Relaxed structures from a DFT study of a vacancy of Ga in free-standing monolayer GaS

They can include metastable forms and reference structures, such as a clean host or a free molecule. Learned potentials proposed many of the starting structures, and made any amorphous part.

A slab (Ga71S72, net moment 1 μB), relaxed in HSE06:
143
Lattice="21.5908 0 0 -10.7954 18.6982 0 0 0 21" pbc="T T F"
S -8.859 17.774 7.675
S 3.676 2.21 7.886
S -5.215 17.606 8.044
S -0.048 2.118 8.063
S 1.813 5.323 8.059
S 7.258 2.098 8.172
S -1.851 5.283 8.153
S 5.438 5.268 8.18
S -0.004 8.383 8.233
S 3.633 8.391 8.248
S -1.705 17.654 8.244
S 17.964 2.019 8.284
S 10.836 2.085 8.277
S 14.413 2.069 8.344
S 9.025 5.229 8.268
S 12.603 5.208 8.316
S 16.182 5.199 8.308
S -3.631 8.363 8.296
S 7.232 8.377 8.307
S -1.801 11.459 8.304
S 1.832 11.477 8.306
S -3.569 14.529 8.275
S 0.048 14.554 8.302
S 1.876 17.665 8.336
S 14.378 8.343 8.351
S 10.804 8.353 8.354
S -5.44 11.479 8.365
S 5.456 11.501 8.375
S 12.574 11.479 8.424
S 3.667 14.58 8.394
S 5.506 17.66 8.419
S 9.044 11.52 8.471
S -7.242 14.589 8.464
S 7.28 14.646 8.493
S 10.786 14.646 8.542
Ga 3.653 0.054 8.728
Ga 1.742 3.132 8.918
Ga -9.006 16 8.943
Ga -1.73 3.141 9.121
Ga 5.39 3.138 9.14
Ga 7.249 0.008 9.215
Ga -0.003 6.249 9.193
Ga 3.585 6.261 9.219
S 9.351 17.868 9.189
Ga 10.844 0.011 9.35
Ga 9.015 3.131 9.299
Ga -3.588 6.258 9.324
Ga 7.208 6.263 9.314
Ga -1.8 9.37 9.341
Ga 1.807 9.375 9.321
Ga -5.338 15.642 9.3
Ga -1.768 15.589 9.332
Ga 14.455 0.004 9.428
Ga 12.609 3.124 9.376
Ga 16.228 3.118 9.376
Ga 10.803 6.247 9.377
Ga 14.398 6.242 9.386
Ga -5.406 9.379 9.403
Ga 5.414 9.384 9.373
Ga 9.008 9.38 9.433
Ga 12.592 9.368 9.445
Ga -3.593 12.483 9.388
Ga 0.014 12.48 9.369
Ga 3.619 12.488 9.422
Ga 1.826 15.594 9.406
Ga 7.219 12.531 9.51
Ga 14.374 12.484 9.495
Ga 5.43 15.617 9.524
Ga 17.987 0.092 9.579
Ga 10.846 12.525 9.573
Ga 9.021 15.592 9.721
Ga 3.721 0.04 11.189
S -9.205 17.117 11.191
Ga 10.377 18.413 11.214
Ga 1.811 3.046 11.36
Ga 5.343 3.063 11.609
Ga 19.726 3.092 11.58
Ga 7.169 0 11.681
Ga -0.004 6.176 11.661
Ga 3.547 6.165 11.68
Ga 10.772 0.007 11.81
Ga 8.974 3.109 11.76
Ga 12.583 3.116 11.836
Ga 16.206 3.116 11.844
Ga -3.572 6.203 11.788
Ga 7.163 6.194 11.773
Ga 10.782 6.216 11.839
Ga 14.397 6.224 11.846
Ga -1.794 9.326 11.801
Ga 1.785 9.315 11.781
Ga 5.366 9.301 11.832
Ga -3.602 12.464 11.849
Ga -0.01 12.454 11.831
Ga -5.397 15.598 11.759
Ga -1.811 15.581 11.793
Ga -5.384 9.333 11.864
Ga 8.969 9.307 11.89
Ga 12.59 9.324 11.908
Ga 3.573 12.441 11.881
Ga 14.378 12.422 11.942
Ga 1.773 15.579 11.865
Ga 3.584 18.694 11.897
Ga 17.879 0.027 12.018
Ga 7.153 12.442 11.973
Ga 10.799 12.442 12.036
Ga 5.362 15.577 11.989
S 0.002 1.748 12.23
Ga 8.928 15.445 12.153
S 3.49 1.922 12.537
S 7.127 2.064 12.747
S 1.758 5.02 12.664
S 5.333 5.102 12.747
S -5.554 17.726 12.66
S -1.75 5.111 12.779
S 0.002 8.23 12.81
S 3.556 8.214 12.828
S -1.867 17.675 12.827
S 10.756 2.081 12.872
S 14.387 2.093 12.916
S 18.034 2.147 12.938
S 8.958 5.164 12.858
S 12.586 5.187 12.907
S 16.212 5.199 12.889
S 7.152 8.242 12.901
S -3.572 8.272 12.884
S 10.779 8.274 12.945
S 14.407 8.29 12.937
S -1.8 11.405 12.891
S 1.768 11.378 12.898
S -0.037 14.539 12.899
S -3.614 14.572 12.872
S 9.008 17.648 12.92
S 1.75 17.666 12.92
S -5.371 11.404 12.952
S 5.343 11.355 12.958
S 8.959 11.362 13.001
S 12.609 11.377 13.042
S -7.108 14.521 12.959
S 3.535 14.517 12.97
S 7.078 14.475 13.14
S 5.324 17.654 13.078
Ga -9.067 15.775 13.174
S 10.652 14.391 13.325

A slab (Ga71S72, charge -1), relaxed in HSE06:
143
Lattice="21.5908 0 0 -10.7954 18.6982 0 0 0 21" pbc="T T F"
S 3.605 2.082 8.183
S 7.202 2.078 8.224
S 10.795 2.078 8.227
S 14.389 2.078 8.224
S 17.986 2.082 8.183
S -1.812 5.231 8.189
S 1.813 5.232 8.189
S 5.4 5.198 8.225
S 8.997 5.195 8.227
S 12.593 5.195 8.227
S 16.191 5.198 8.224
S -3.603 8.321 8.221
S 0 8.326 8.219
S 3.603 8.321 8.221
S 7.197 8.31 8.227
S 10.795 8.309 8.227
S 14.394 8.31 8.227
S -5.39 11.417 8.22
S -1.796 11.428 8.222
S 1.797 11.428 8.222
S 5.39 11.417 8.221
S 8.994 11.422 8.224
S 12.597 11.422 8.223
S -7.171 14.512 8.188
S -3.584 14.535 8.218
S 0 14.54 8.222
S 3.584 14.535 8.218
S 7.171 14.512 8.188
S 10.795 14.535 8.182
S -5.357 17.653 8.188
S -1.787 17.658 8.221
S 1.787 17.658 8.221
S 5.358 17.652 8.188
S 0 2.026 8.265
S -9.036 17.683 8.255
S 9.038 17.683 8.257
Ga -1.724 3.083 9.172
Ga 1.725 3.083 9.172
Ga 0 6.223 9.249
Ga -5.406 15.587 9.247
Ga 5.406 15.586 9.247
Ga -8.988 15.664 9.168
Ga 8.988 15.663 9.169
Ga -7.264 18.65 9.169
Ga 7.264 18.65 9.17
Ga 5.369 3.1 9.265
Ga 8.992 3.114 9.288
Ga 12.599 3.114 9.288
Ga 16.222 3.1 9.265
Ga -3.586 6.233 9.275
Ga 3.587 6.233 9.275
Ga 7.192 6.23 9.289
Ga 10.795 6.233 9.291
Ga 14.399 6.23 9.288
Ga -5.395 9.35 9.29
Ga -1.8 9.35 9.284
Ga 1.8 9.35 9.284
Ga 5.396 9.35 9.29
Ga 8.996 9.354 9.288
Ga 12.595 9.354 9.288
Ga -7.19 12.475 9.274
Ga -3.598 12.464 9.284
Ga 0 12.465 9.287
Ga 3.598 12.464 9.284
Ga 7.19 12.475 9.274
Ga 10.796 12.498 9.264
Ga -1.798 15.582 9.284
Ga 1.798 15.582 9.284
Ga -3.603 18.688 9.274
Ga 0 18.696 9.29
Ga 3.603 18.688 9.274
Ga 3.677 0.054 11.626
Ga 17.913 0.054 11.626
Ga 1.886 3.159 11.628
Ga 19.704 3.159 11.628
Ga 9.003 15.486 11.626
Ga 12.587 15.486 11.625
Ga 5.405 3.12 11.728
Ga 8.997 3.115 11.748
Ga 12.594 3.115 11.748
Ga 16.186 3.121 11.728
Ga -3.597 6.24 11.737
Ga 0 6.225 11.715
Ga 3.597 6.24 11.737
Ga 7.196 6.234 11.749
Ga 14.395 6.234 11.748
Ga -1.799 9.349 11.745
Ga 1.799 9.349 11.745
Ga 8.995 9.349 11.748
Ga 12.596 9.349 11.748
Ga -5.396 9.35 11.75
Ga -7.19 12.463 11.736
Ga -3.599 12.466 11.745
Ga 0 12.466 11.749
Ga 3.599 12.466 11.745
Ga 7.19 12.463 11.736
Ga 10.796 12.457 11.727
Ga -5.405 15.586 11.713
Ga -1.8 15.582 11.745
Ga 1.8 15.582 11.745
Ga 5.405 15.586 11.713
Ga -3.593 18.693 11.736
Ga 3.593 18.693 11.736
Ga 10.795 -0.002 11.75
Ga 10.796 6.233 11.752
Ga 5.397 9.35 11.75
Ga 0 0.001 12.421
S 3.604 2.08 12.797
S 7.198 2.076 12.808
S 10.796 2.077 12.818
S 14.393 2.076 12.808
S 17.987 2.08 12.797
S 0 2.177 12.756
S -1.8 5.193 12.799
S 1.8 5.193 12.799
S 5.397 5.195 12.808
S 8.996 5.194 12.818
S 12.595 5.194 12.818
S 16.194 5.195 12.808
S -3.598 8.313 12.817
S 0 8.302 12.802
S 3.598 8.313 12.817
S 7.197 8.311 12.818
S 10.796 8.311 12.817
S 14.394 8.311 12.818
S -5.395 11.427 12.817
S -1.799 11.427 12.815
S 1.799 11.427 12.815
S 5.396 11.427 12.817
S 8.995 11.427 12.807
S 12.597 11.427 12.807
S -7.199 14.544 12.796
S -3.606 14.548 12.801
S 0 14.543 12.815
S 3.606 14.547 12.802
S 7.199 14.543 12.797
S 10.796 14.537 12.795
S -8.911 17.61 12.753
S 8.91 17.61 12.754
S -5.399 17.661 12.797
S -1.798 17.658 12.817
S 1.798 17.658 12.817
S 5.399 17.661 12.797

A slab (Ga71S72, charge -1), relaxed in HSE06:
143
Lattice="21.5908 0 0 -10.7954 18.6982 0 0 0 21" pbc="T T F"
S 7.134 14.466 7.988
S 5.298 17.645 7.988
S 17.998 2.17 8.103
S 3.553 14.518 8.122
S 10.878 14.504 8.102
S 8.92 17.617 8.083
S 10.753 2.078 8.212
S 14.369 2.095 8.164
S 8.964 5.176 8.235
S 12.578 5.197 8.2
S 16.189 5.219 8.202
S -3.595 8.311 8.22
S 3.57 8.258 8.245
S 7.176 8.275 8.211
S 10.789 8.296 8.2
S 14.392 8.31 8.203
S -5.396 11.431 8.22
S -1.811 11.421 8.224
S 1.775 11.399 8.196
S 5.371 11.378 8.163
S 8.998 11.398 8.163
S 12.614 11.413 8.203
S -0.037 14.538 8.196
S -1.86 17.663 8.245
S 1.743 17.662 8.163
S 7.135 2.063 8.294
S 1.754 5.101 8.342
S 5.354 5.149 8.293
S -1.785 5.177 8.265
S -0.006 8.273 8.265
S -7.205 14.565 8.263
S -3.635 14.558 8.266
S -5.502 17.668 8.341
S 3.519 2.033 8.38
S -0.075 1.909 8.662
S -9.18 17.679 8.665
Ga 17.869 0.032 9.016
Ga 8.962 15.461 9.016
Ga 5.39 15.578 9.098
Ga 16.194 3.12 9.227
Ga 3.585 12.451 9.22
Ga 7.179 12.453 9.18
Ga 10.798 12.466 9.225
Ga 1.779 15.579 9.221
Ga 3.578 18.69 9.18
Ga 10.759 -0.002 9.272
Ga 8.959 3.102 9.311
Ga 12.572 3.114 9.254
Ga -3.592 6.233 9.294
Ga 7.165 6.209 9.31
Ga 10.777 6.223 9.276
Ga 14.386 6.235 9.268
Ga -5.399 9.349 9.277
Ga -1.802 9.343 9.301
Ga 1.788 9.334 9.301
Ga 5.377 9.32 9.271
Ga 8.983 9.332 9.253
Ga 12.591 9.343 9.268
Ga -7.194 12.473 9.294
Ga -3.606 12.467 9.301
Ga -0.008 12.462 9.271
Ga -1.819 15.582 9.302
Ga 5.336 3.082 9.398
Ga 19.698 3.148 9.443
Ga -0.014 6.205 9.383
Ga 3.555 6.191 9.358
Ga 12.575 15.484 9.443
Ga -5.43 15.586 9.382
Ga -3.658 18.682 9.358
Ga 3.561 0.017 9.57
Ga 1.793 3.076 9.569
Ga 10.447 18.496 9.593
Ga 18.054 0.085 11.44
Ga 9.101 15.596 11.44
Ga 7.233 12.536 11.646
Ga 5.457 15.617 11.564
Ga 3.677 18.695 11.646
Ga 10.827 -0.001 11.732
Ga 12.6 3.109 11.713
Ga 16.234 3.101 11.693
Ga 10.789 6.23 11.737
Ga 14.395 6.227 11.727
Ga -5.396 9.351 11.736
Ga 5.412 9.379 11.731
Ga 8.992 9.359 11.712
Ga 12.59 9.355 11.727
Ga 0.02 12.478 11.733
Ga 3.624 12.491 11.679
Ga 10.801 12.511 11.692
Ga 1.833 15.593 11.679
S 9.472 17.936 11.72
Ga 8.987 3.107 11.771
Ga -3.585 6.247 11.757
Ga 3.583 6.248 11.82
Ga 7.183 6.231 11.77
Ga -1.794 9.36 11.761
Ga 1.811 9.371 11.761
Ga -7.178 12.471 11.756
Ga -3.587 12.465 11.762
Ga -1.775 15.583 11.762
Ga -3.595 18.679 11.82
Ga -1.735 3.141 11.9
Ga 5.349 3.09 11.863
Ga -0.001 6.238 11.851
Ga -8.942 15.625 11.9
Ga -5.395 15.58 11.851
Ga 1.731 3.102 12.018
Ga -7.243 18.649 12.02
S 7.284 14.667 12.631
S 5.548 17.674 12.632
S 14.416 2.059 12.734
S 5.443 11.494 12.74
S 8.99 11.457 12.734
S 3.677 14.589 12.693
S 1.879 17.666 12.74
S 17.983 2.004 12.761
S 10.817 2.073 12.802
S 9.001 5.198 12.82
S 12.596 5.185 12.789
S 16.191 5.176 12.778
S -3.608 8.332 12.815
S 7.203 8.333 12.801
S 10.787 8.318 12.788
S 14.388 8.308 12.792
S 0.009 8.361 12.843
S 3.625 8.368 12.828
S -5.385 11.409 12.815
S -1.773 11.443 12.815
S 12.577 11.436 12.776
S 1.839 11.47 12.788
S -3.551 14.527 12.843
S 0.057 14.557 12.789
S 10.726 14.574 12.761
S -1.737 17.656 12.829
S 7.216 2.074 12.867
S 5.403 5.214 12.867
S -1.841 5.271 12.903
S 1.814 5.281 12.946
S -7.151 14.469 12.904
S -8.967 17.593 12.949
S -5.315 17.63 12.947
S -0.044 2.138 12.952
S 3.611 2.087 13.012

A slab (Ga71S72, net moment 1 μB), relaxed in HSE06:
143
Lattice="21.5908 0 0 -10.7954 18.6982 0 0 0 21" pbc="T T F"
S 7.059 14.425 7.844
S 10.76 14.378 7.756
S 8.815 17.6 7.843
S 5.236 17.644 7.902
S -7.12 14.496 8.025
S 14.347 2.097 8.132
S 17.995 2.181 8.068
S 5.333 11.335 8.1
S 8.955 11.336 8.055
S -5.375 11.395 8.141
S 12.609 11.371 8.084
S 3.508 14.5 8.06
S -9.323 17.573 8.087
S 1.697 17.662 8.142
S 10.72 2.074 8.228
S 12.562 5.184 8.182
S 16.185 5.213 8.17
S 7.147 8.222 8.197
S -3.588 8.288 8.19
S 10.772 8.262 8.151
S 14.393 8.287 8.151
S -1.806 11.399 8.185
S 1.757 11.372 8.167
S -3.62 14.55 8.225
S -0.06 14.535 8.177
S 8.939 5.146 8.256
S -1.781 5.156 8.271
S -0.006 8.242 8.256
S 3.555 8.208 8.253
S -1.922 17.675 8.289
S 7.089 2.041 8.407
S 1.755 5.049 8.414
S 5.324 5.072 8.368
S -5.552 17.661 8.401
S -0.058 1.92 8.583
S 3.469 1.964 8.552
Ga 8.917 15.43 8.767
Ga 17.823 0.016 8.898
Ga 12.506 15.391 8.889
Ga 10.764 12.427 9.05
Ga 5.353 15.567 8.997
Ga 7.148 12.425 9.068
Ga 14.398 12.441 9.147
Ga 3.545 18.689 9.136
Ga 12.56 3.109 9.244
Ga 16.178 3.119 9.189
Ga 14.38 6.222 9.236
Ga 5.36 9.296 9.249
Ga 8.963 9.299 9.198
Ga 12.583 9.316 9.192
Ga 16.192 9.325 9.227
Ga -3.601 12.441 9.244
Ga -0.015 12.449 9.242
Ga 3.567 12.435 9.169
Ga 1.762 15.572 9.189
Ga -7.539 18.487 9.247
Ga 7.145 6.179 9.334
Ga 10.766 6.208 9.262
Ga 17.991 6.219 9.276
Ga -1.802 9.325 9.276
Ga 1.78 9.314 9.292
Ga -5.437 15.527 9.306
Ga -1.823 15.578 9.3
Ga 10.397 18.454 9.274
Ga -0.061 18.694 9.282
Ga 8.954 3.096 9.362
Ga 19.702 3.122 9.432
Ga -0.023 6.193 9.401
Ga 3.55 6.167 9.411
Ga -3.692 18.682 9.474
Ga 5.323 3.037 9.556
Ga 1.731 3.052 9.672
Ga 9.113 15.618 11.188
Ga 18.068 0.085 11.318
Ga -8.89 15.521 11.312
S -8.456 17.943 11.324
Ga 7.241 12.553 11.529
Ga 10.818 12.564 11.522
Ga 5.467 15.623 11.46
S 9.554 17.937 11.456
Ga -7.192 12.488 11.616
Ga 3.631 12.495 11.627
Ga 1.848 15.591 11.648
Ga 3.694 18.695 11.6
Ga 10.864 0 11.74
Ga 12.613 3.112 11.704
Ga 16.233 3.099 11.655
Ga -3.595 6.248 11.738
Ga 10.799 6.244 11.724
Ga 14.396 6.23 11.697
Ga -1.8 9.361 11.737
Ga 5.419 9.398 11.707
Ga 9.012 9.394 11.655
Ga 12.589 9.363 11.651
Ga 16.183 9.361 11.687
Ga -3.585 12.459 11.704
Ga 0.023 12.474 11.704
Ga 9.017 3.123 11.822
Ga 7.207 6.273 11.793
Ga 1.809 9.377 11.752
Ga -5.368 15.588 11.777
Ga -1.757 15.578 11.76
Ga -1.712 3.116 11.901
Ga -0.011 6.25 11.867
Ga 3.589 6.271 11.87
Ga -3.517 18.677 11.927
Ga 5.39 3.178 12.01
Ga 4.18 0.33 12.106
Ga 1.697 3.108 12.126
S 7.355 14.705 12.463
S 10.836 14.733 12.479
S 5.59 17.666 12.542
S 9.033 11.536 12.617
S 12.566 11.49 12.642
S 3.713 14.596 12.631
S 14.433 2.05 12.706
S 17.991 1.963 12.689
S 14.376 8.329 12.743
S 10.798 8.354 12.743
S -5.428 11.456 12.734
S 5.474 11.53 12.677
S -7.27 14.589 12.681
S 1.92 17.658 12.719
S 10.849 2.072 12.821
S 9.022 5.227 12.841
S 12.605 5.195 12.771
S 16.187 5.17 12.753
S -3.627 8.346 12.784
S -0.001 8.378 12.842
S 3.633 8.405 12.834
S 7.234 8.395 12.781
S -1.786 11.449 12.781
S 1.849 11.484 12.758
S -3.57 14.515 12.804
S 0.073 14.548 12.769
S -1.855 5.258 12.887
S -1.664 17.631 12.875
S 7.255 2.086 12.957
S 1.803 5.307 12.988
S 5.438 5.308 12.953
S -0.065 2.135 13.06
S -5.191 17.531 13.105
S 3.634 2.244 13.244

A slab (Ga71S72, charge -2, net moment 1 μB), relaxed in HSE06:
143
Lattice="21.5908 0 0 -10.7954 18.6982 0 0 0 21" pbc="T T F"
S 7.14 14.465 7.991
S 5.302 17.649 7.991
S 18.004 2.173 8.107
S 3.562 14.522 8.116
S 10.885 14.505 8.107
S 8.912 17.611 8.099
S 10.76 2.082 8.206
S 14.37 2.098 8.164
S 8.969 5.178 8.238
S 12.583 5.198 8.198
S 16.19 5.219 8.218
S -3.591 8.312 8.225
S 3.575 8.263 8.241
S 7.183 8.277 8.206
S 10.793 8.297 8.198
S 14.399 8.313 8.201
S -5.392 11.432 8.222
S -1.804 11.424 8.231
S 1.782 11.399 8.194
S 5.375 11.378 8.167
S 9.003 11.395 8.161
S 12.615 11.411 8.216
S -0.032 14.542 8.193
S -1.852 17.663 8.24
S 1.746 17.664 8.167
S 7.138 2.067 8.286
S 1.758 5.105 8.348
S 5.359 5.149 8.286
S -1.783 5.175 8.269
S -0.002 8.276 8.267
S -7.205 14.567 8.267
S -3.629 14.558 8.265
S -5.496 17.669 8.346
S 3.521 2.034 8.381
S -0.07 1.911 8.662
S -9.175 17.683 8.659
Ga 17.86 0.042 9.032
Ga 8.966 15.445 9.031
Ga 5.395 15.581 9.099
Ga 16.195 3.109 9.236
Ga 3.587 12.463 9.225
Ga 7.19 12.454 9.186
Ga 10.79 12.469 9.235
Ga 1.792 15.573 9.225
Ga 3.587 18.696 9.188
Ga 10.761 0.008 9.275
Ga 8.968 3.098 9.31
Ga 12.575 3.117 9.254
Ga -3.587 6.234 9.303
Ga 7.166 6.217 9.31
Ga 10.791 6.229 9.281
Ga 14.377 6.243 9.277
Ga -1.799 9.343 9.307
Ga 1.795 9.338 9.301
Ga 5.389 9.315 9.275
Ga 8.986 9.332 9.253
Ga 12.596 9.329 9.276
Ga -5.396 9.35 9.281
Ga -7.19 12.474 9.3
Ga -3.604 12.468 9.305
Ga 0.011 12.472 9.276
Ga -1.811 15.585 9.299
Ga 5.341 3.084 9.393
Ga 19.703 3.146 9.448
Ga -0.014 6.21 9.386
Ga 3.571 6.201 9.357
Ga 12.577 15.491 9.447
Ga -5.424 15.581 9.384
Ga -3.64 18.69 9.356
Ga 3.562 0.015 9.567
Ga 1.795 3.078 9.569
Ga 10.444 18.495 9.596
Ga 18.048 0.091 11.452
Ga 9.105 15.584 11.451
Ga 14.483 0.003 11.646
Ga 7.245 12.539 11.645
Ga 5.46 15.619 11.569
Ga 10.831 0.008 11.731
Ga 12.604 3.11 11.717
Ga 16.236 3.094 11.699
Ga 10.804 6.237 11.736
Ga 14.388 6.236 11.732
Ga 12.595 9.342 11.73
Ga -5.393 9.352 11.743
Ga 5.424 9.376 11.73
Ga 8.995 9.361 11.716
Ga 0.038 12.488 11.733
Ga 3.627 12.502 11.68
Ga 10.797 12.514 11.697
Ga 1.846 15.588 11.68
S 9.47 17.932 11.72
Ga 8.997 3.104 11.767
Ga 7.186 6.24 11.767
Ga -3.58 6.25 11.763
Ga 3.601 6.259 11.815
Ga -1.791 9.361 11.765
Ga 1.819 9.376 11.764
Ga -7.172 12.473 11.76
Ga -3.585 12.467 11.763
Ga -5.389 15.577 11.849
Ga -1.767 15.586 11.762
Ga -3.576 18.687 11.814
Ga -1.731 3.14 11.908
Ga 5.356 3.093 11.86
Ga 0 6.242 11.852
Ga -8.942 15.628 11.907
Ga 1.735 3.104 12.017
Ga -7.239 18.649 12.016
S 7.285 14.666 12.639
S 5.548 17.674 12.641
S 14.416 2.061 12.742
S 5.447 11.495 12.741
S 8.994 11.454 12.742
S 3.686 14.593 12.704
S 1.882 17.668 12.742
S 17.987 2.009 12.773
S 10.822 2.077 12.808
S 9.005 5.199 12.816
S 12.599 5.183 12.797
S 16.194 5.179 12.778
S -3.605 8.335 12.823
S 7.21 8.334 12.808
S 10.788 8.32 12.796
S 14.393 8.31 12.805
S 0.015 8.364 12.847
S 3.631 8.371 12.832
S -5.38 11.41 12.822
S -1.766 11.447 12.815
S 12.583 11.435 12.776
S 1.847 11.471 12.795
S -3.545 14.529 12.845
S 0.061 14.563 12.794
S 10.734 14.572 12.774
S -1.732 17.657 12.831
S 7.22 2.078 12.868
S 5.41 5.214 12.868
S -1.835 5.271 12.91
S 1.824 5.285 12.939
S -7.148 14.473 12.908
S -5.307 17.635 12.938
S -0.035 2.144 12.965
S 3.617 2.088 13.009
S -8.956 17.595 12.963

A slab (Ga71S72, charge +2, net moment 1 μB), relaxed in rev-vdW-DF2:
143
Lattice="21.6599 0 0 -10.83 18.7581 0 0 0 21" pbc="T T F"
S 10.802 14.422 7.756
S 7.083 14.466 7.833
S 8.864 17.654 7.824
S 5.242 17.685 7.875
S 8.988 11.374 8.045
S -7.142 14.539 8.004
S 14.392 2.098 8.104
S 18.042 2.168 8.12
S 16.231 5.234 8.146
S 10.814 8.295 8.138
S 14.443 8.318 8.142
S -5.391 11.432 8.136
S 5.354 11.37 8.093
S 12.652 11.408 8.076
S 3.519 14.539 8.051
S -9.342 17.641 8.112
S 1.708 17.714 8.125
S 10.772 2.082 8.203
S 8.984 5.174 8.232
S 12.61 5.204 8.165
S 3.572 8.239 8.24
S -3.599 8.322 8.172
S -0.003 8.276 8.235
S 7.178 8.257 8.18
S -1.811 11.432 8.18
S 1.764 11.405 8.163
S -3.626 14.591 8.2
S -0.058 14.576 8.163
S 7.15 2.062 8.337
S 5.359 5.105 8.338
S -1.787 5.18 8.349
S -1.911 17.727 8.261
S 1.775 5.074 8.396
S -5.544 17.722 8.401
S -0.039 1.929 8.608
S 3.522 1.983 8.553
Ga 8.942 15.467 8.78
Ga 12.555 15.426 8.891
Ga 7.041 18.712 8.894
Ga 5.367 15.603 9.013
Ga 7.175 12.46 9.088
Ga 10.799 12.453 9.072
Ga 3.556 18.744 9.146
Ga 16.182 3.146 9.2
Ga 9.002 9.333 9.216
Ga 12.625 9.346 9.213
Ga 16.24 9.358 9.247
Ga 3.583 12.472 9.189
Ga 14.442 12.47 9.164
Ga 1.77 15.618 9.204
Ga -7.531 18.555 9.212
Ga 10.788 0.001 9.287
Ga 12.608 3.126 9.252
Ga 7.198 6.218 9.339
Ga 10.816 6.24 9.273
Ga 14.418 6.251 9.251
Ga 18 6.271 9.292
Ga 5.39 9.331 9.265
Ga -1.809 9.357 9.295
Ga 1.793 9.35 9.309
Ga -3.611 12.478 9.26
Ga -0.013 12.488 9.262
Ga -5.447 15.555 9.293
Ga -1.823 15.618 9.305
Ga 10.414 18.498 9.308
Ga 7.182 0.008 9.436
Ga 9.015 3.121 9.354
Ga 19.766 3.108 9.41
Ga 3.586 6.206 9.415
Ga 0.015 6.253 9.413
Ga 5.414 3.083 9.513
Ga 1.773 3.084 9.653
Ga 9.127 15.636 11.206
Ga 18.101 0.024 11.319
Ga -8.937 15.487 11.324
S -8.528 18.059 11.325
Ga 10.846 12.574 11.547
Ga 5.474 15.658 11.478
S 9.589 17.992 11.505
Ga -7.218 12.504 11.638
Ga 3.643 12.531 11.648
Ga 7.262 12.581 11.551
Ga 3.697 18.753 11.613
Ga 10.906 0.008 11.746
Ga 12.659 3.13 11.714
Ga 16.231 3.136 11.662
Ga 10.848 6.274 11.736
Ga 14.434 6.26 11.714
Ga 18.008 6.295 11.749
Ga 5.446 9.426 11.725
Ga 9.046 9.418 11.675
Ga 12.631 9.39 11.673
Ga 16.232 9.389 11.71
Ga -3.599 12.496 11.722
Ga 0.021 12.515 11.723
Ga 1.848 15.637 11.663
Ga 9.084 3.154 11.818
Ga 7.255 6.3 11.8
Ga -1.806 9.393 11.758
Ga 1.823 9.41 11.771
Ga -5.398 15.578 11.757
Ga -1.767 15.625 11.763
Ga 7.353 0.047 11.891
Ga -1.733 3.12 11.939
Ga 0.027 6.311 11.876
Ga 3.629 6.299 11.871
Ga 5.517 3.197 11.967
Ga 1.724 3.161 12.104
S 7.371 14.748 12.515
S 10.86 14.77 12.532
Ga 3.877 0.13 12.646
S 18.039 1.966 12.65
S 5.599 17.713 12.594
S 12.607 11.522 12.7
S 5.489 11.56 12.726
S 9.058 11.564 12.673
S -7.298 14.637 12.738
S 3.718 14.64 12.678
S 14.476 2.052 12.756
S 12.65 5.212 12.816
S 16.235 5.189 12.809
S -1.847 5.269 12.849
S -3.634 8.371 12.842
S 7.259 8.412 12.828
S 10.837 8.38 12.793
S 14.426 8.356 12.794
S -5.444 11.491 12.786
S -1.796 11.485 12.828
S 1.853 11.517 12.804
S -3.593 14.573 12.847
S 0.061 14.6 12.811
S 1.919 17.714 12.761
S 10.893 2.082 12.858
S 9.064 5.247 12.879
S 0.003 8.408 12.902
S 3.65 8.418 12.878
S -1.695 17.699 12.896
S -0.03 2.047 12.953
S 7.312 2.107 13.006
S 1.827 5.314 13.028
S 5.466 5.294 12.976
S -5.197 17.607 13.092
S 3.686 2.262 13.244
